Relaxed structures from a DFT study of O on As's site in InGaAs2 (P-4m2); In and Ga in alternate (001) planes (the real alloy is mostly random)

They can include metastable forms, forms that only their symmetry keeps from distorting, and reference structures, such as a clean host or a free molecule. Many lattices were held, and may come from another functional. Learned potentials proposed many of the starting structures, and made any amorphous part.

A supercell with the defect (107 As, 54 Ga, 54 In and 1 O atoms, charge +1), relaxed in r2SCAN:
216
Lattice="12.459 -12.459 0 12.459 12.459 0 0 0 17.7673" pbc="T T T"
In 8.3 -4.159 0
In 12.456 -4.239 0.005
In 20.759 -4.141 -0.001
In 12.447 -0.026 0.004
In 12.447 4.183 0.003
In 12.456 8.394 0.005
In 12.307 -12.227 0.126
In 12.305 -8.537 0.128
O 11.873 -10.383 1.286
As 12.462 -6.355 1.62
As 8.311 -6.238 1.6
As 16.638 -6.216 1.608
As 4.179 -2.085 1.606
As 8.315 -2.079 1.606
As 12.461 -2.128 1.597
As 16.614 -2.073 1.606
As 20.769 -2.063 1.6
As 4.284 2.078 1.58
As 8.359 2.079 1.598
As 12.478 2.079 1.593
As 16.618 2.08 1.598
As 20.733 2.08 1.553
As 8.315 6.239 1.605
As 16.614 6.231 1.605
As 12.461 6.285 1.597
As 12.46 10.51 1.62
Ga 10.49 -10.384 2.645
Ga 6.237 -6.233 2.95
Ga 14.565 -6.232 2.935
Ga 2.106 -2.079 2.933
Ga 10.385 -6.244 2.967
Ga 6.254 -2.084 2.968
Ga 10.392 -2.089 2.958
Ga 14.536 -2.089 2.953
Ga 18.696 -2.077 2.951
Ga 22.843 -2.068 2.966
Ga 6.338 2.074 2.993
Ga 10.422 2.074 2.967
Ga 14.547 2.074 2.955
Ga 18.69 2.074 2.954
Ga 6.253 6.233 2.968
Ga 10.392 6.237 2.957
Ga 14.537 6.237 2.952
Ga 2.579 2.076 3.265
As 10.443 -8.387 4.192
As 22.904 0.078 4.189
As 14.56 -8.287 4.347
As 6.238 -4.16 4.313
As 10.382 -4.164 4.311
As 14.531 -4.17 4.306
As 18.697 -4.149 4.313
As 2.099 -0.021 4.343
As 6.263 -0.007 4.328
As 10.404 -0.009 4.313
As 14.546 -0.008 4.307
As 18.702 0 4.303
As 6.263 4.157 4.328
As 10.404 4.159 4.313
As 14.546 4.158 4.306
As 18.701 4.15 4.302
As 10.382 8.315 4.31
As 14.531 8.321 4.305
In 8.36 -8.344 5.849
In 20.822 0.043 5.848
In 12.43 -12.426 5.912
In 12.43 -8.331 5.913
In 8.311 -4.162 5.926
In 12.456 -4.156 5.916
In 4.156 -4.149 5.905
In 16.615 -4.149 5.908
In 20.77 -4.138 5.926
In 8.341 -0.005 5.939
In 12.479 -0.001 5.926
In 16.626 0.001 5.913
In 8.341 4.164 5.939
In 12.478 4.162 5.925
In 16.625 4.16 5.913
In 12.456 8.316 5.915
In 4.211 -0.007 5.964
In 4.213 4.167 5.966
As 12.463 -10.379 7.541
As 8.325 -6.266 7.492
As 12.459 -6.242 7.508
As 16.619 -6.207 7.543
As 4.161 -2.092 7.541
As 8.315 -2.086 7.537
As 12.464 -2.083 7.528
As 16.614 -2.076 7.52
As 20.783 -2.034 7.491
As 8.316 2.08 7.537
As 12.464 2.081 7.527
As 16.612 2.081 7.518
As 20.78 2.079 7.507
As 8.315 6.246 7.537
As 12.464 6.243 7.527
As 16.613 6.238 7.519
As 12.458 10.403 7.507
As 4.167 2.079 7.551
Ga 6.238 -6.24 8.86
Ga 10.383 -6.241 8.869
Ga 14.528 -6.243 8.879
Ga 2.069 -2.066 8.877
Ga 6.242 -2.085 8.898
Ga 10.392 -2.089 8.89
Ga 14.54 -2.087 8.881
Ga 18.697 -2.07 8.861
Ga 22.841 -2.068 8.868
Ga 2.083 2.074 8.895
Ga 6.247 2.074 8.905
Ga 10.392 2.074 8.889
Ga 14.539 2.074 8.879
Ga 18.691 2.074 8.862
Ga 22.836 2.074 8.884
Ga 6.243 6.234 8.899
Ga 10.391 6.237 8.89
Ga 14.539 6.235 8.881
As 10.383 -8.309 10.234
As 14.533 -8.31 10.243
As 6.227 -4.165 10.243
As 10.385 -4.171 10.237
As 14.532 -4.168 10.234
As 18.688 -4.143 10.244
As 2.075 0.001 10.242
As 10.385 -0.006 10.239
As 14.532 -0.006 10.23
As 18.685 0 10.221
As 22.841 0 10.234
As 10.385 4.156 10.239
As 14.532 4.155 10.229
As 18.685 4.151 10.221
As 10.386 8.321 10.236
As 14.531 8.318 10.233
As 6.231 -0.006 10.255
As 6.23 4.156 10.256
In 12.453 -12.444 11.846
In 8.298 -8.299 11.828
In 12.452 -8.315 11.847
In 8.309 -4.162 11.848
In 20.77 -4.139 11.848
In 12.46 -0.002 11.846
In 16.607 -0.005 11.832
In 20.757 -0.001 11.828
In 12.461 4.161 11.845
In 16.607 4.164 11.833
In 12.46 8.326 11.849
In 16.605 -8.306 11.859
In 12.46 -4.167 11.85
In 16.597 -4.181 11.857
In 4.137 -4.121 11.856
In 4.147 0.006 11.859
In 8.314 -0.002 11.856
In 8.315 4.161 11.856
As 12.452 -2.084 13.45
As 16.599 -2.087 13.442
As 12.448 2.08 13.449
As 16.592 2.079 13.435
As 20.738 2.08 13.428
As 12.451 6.243 13.449
As 16.597 6.246 13.442
As 12.448 -10.38 13.465
As 16.573 -6.253 13.495
As 8.306 -6.24 13.457
As 12.452 -6.245 13.464
As 8.301 -2.084 13.458
As 20.765 -2.062 13.457
As 4.115 -2.047 13.494
As 4.131 2.08 13.471
As 8.299 2.08 13.459
As 8.3 6.241 13.457
As 12.452 10.404 13.463
Ga 14.52 -10.384 14.833
Ga 10.383 -6.24 14.816
Ga 18.677 -6.235 14.806
Ga 6.219 -2.077 14.807
Ga 10.381 -2.088 14.81
Ga 14.525 -2.091 14.803
Ga 18.675 -2.087 14.79
Ga 22.841 -2.07 14.816
Ga 6.218 2.074 14.805
Ga 10.377 2.074 14.809
Ga 14.521 2.074 14.801
Ga 18.665 2.074 14.786
Ga 22.803 2.074 14.782
Ga 10.38 6.236 14.809
Ga 14.524 6.239 14.803
Ga 18.674 6.234 14.789
Ga 14.487 -6.276 14.87
Ga 14.488 10.423 14.868
As 18.644 -0.008 16.131
As 18.643 4.157 16.131
As 10.343 -8.336 16.163
As 6.229 -4.155 16.154
As 10.38 -4.168 16.168
As 14.528 -4.172 16.17
As 18.687 -4.155 16.155
As 6.215 0 16.162
As 10.374 -0.008 16.16
As 14.515 -0.009 16.154
As 22.802 0.026 16.163
As 6.216 4.149 16.162
As 10.373 4.157 16.16
As 14.515 4.159 16.153
As 10.381 8.318 16.167
As 14.528 8.321 16.17
As 14.437 -8.379 16.274
As 1.979 0.069 16.272
In 20.706 -0.002 17.735
In 20.705 4.161 17.734
In 16.596 -8.274 17.762
In 16.615 -4.139 17.759
In 4.136 -0.027 17.762
In 8.298 -0.006 17.765
In 16.586 0.001 17.761
In 8.298 4.165 17.765
In 16.586 4.158 17.76
In 16.615 8.297 17.758
